Relaxed crystal structures

NaLi2 (Fd-3m), relaxed in r2SCAN:
{"group": "Fd-3m", "origin": 2, "cell": {"a": 8.664}, "sites": [["Na", "8a", 0.125, 0.125, 0.125], ["Li", "16d", 0.5, 0.5, 0.5]]}

NaLi2 (Fd-3m), relaxed in PBE:
{"group": "Fd-3m", "origin": 2, "cell": {"a": 8.581}, "sites": [["Na", "8a", 0.125, 0.125, 0.125], ["Li", "16d", 0.5, 0.5, 0.5]]}

NaLi4 (I4/mmm), relaxed in r2SCAN:
{"group": "I4/mmm", "cell": {"a": 3.498, "c": 19.821}, "sites": [["Na", "2a", 0, 0, 0], ["Li", "4e", 0, 0, 0.3811], ["Li", "4e", 0, 0, 0.2074]]}

Na3Au (Fm-3m), relaxed in r2SCAN:
{"group": "Fm-3m", "cell": {"a": 7.251}, "sites": [["Au", "4a", 0, 0, 0], ["Na", "4b", 0.5, 0.5, 0.5], ["Na", "8c", 0.25, 0.25, 0.25]]}

NaLi4 (I4/m), relaxed in r2SCAN:
{"group": "I4/m", "cell": {"a": 8.272, "c": 3.546}, "sites": [["Na", "2a", 0, 0, 0], ["Li", "8h", 0.1795, 0.3888, 0]]}

NaLi4 (I4/m), relaxed in PBE:
{"group": "I4/m", "cell": {"a": 8.156, "c": 3.536}, "sites": [["Na", "2a", 0, 0, 0], ["Li", "8h", 0.1787, 0.389, 0]]}

NaLi4 (R-3m), relaxed in PBE:
{"group": "R-3m", "cell": {"a": 5.119, "c": 15.578}, "sites": [["Na", "3a", 0, 0, 0], ["Li", "6c", 0, 0, 0.201], ["Li", "6c", 0, 0, 0.406]]}

NaAu (Cmcm), relaxed in r2SCAN:
{"group": "Cmcm", "cell": {"a": 3.69, "b": 10.868, "c": 4.59}, "sites": [["Na", "4c", 0, 0.1488, 0.25], ["Au", "4c", 0, 0.4257, 0.25]]}

NaAu (R-3m), relaxed in r2SCAN:
{"group": "R-3m", "cell": {"a": 5.571, "c": 14.268}, "sites": [["Na", "3a", 0, 0, 0], ["Na", "6c", 0, 0, 0.387], ["Au", "9d", 0.5, 0, 0.5]]}

NaAu (R-3m), relaxed in PBEsol:
{"group": "R-3m", "cell": {"a": 5.522, "c": 14.384}, "sites": [["Na", "3a", 0, 0, 0], ["Na", "6c", 0, 0, 0.3873], ["Au", "9d", 0.5, 0, 0.5]]}

NaLi4 (R-3m), relaxed in r2SCAN:
{"group": "R-3m", "cell": {"a": 3.284, "c": 39.011}, "sites": [["Na", "3a", 0, 0, 0], ["Li", "6c", 0, 0, 0.1978], ["Li", "6c", 0, 0, 0.4065]]}
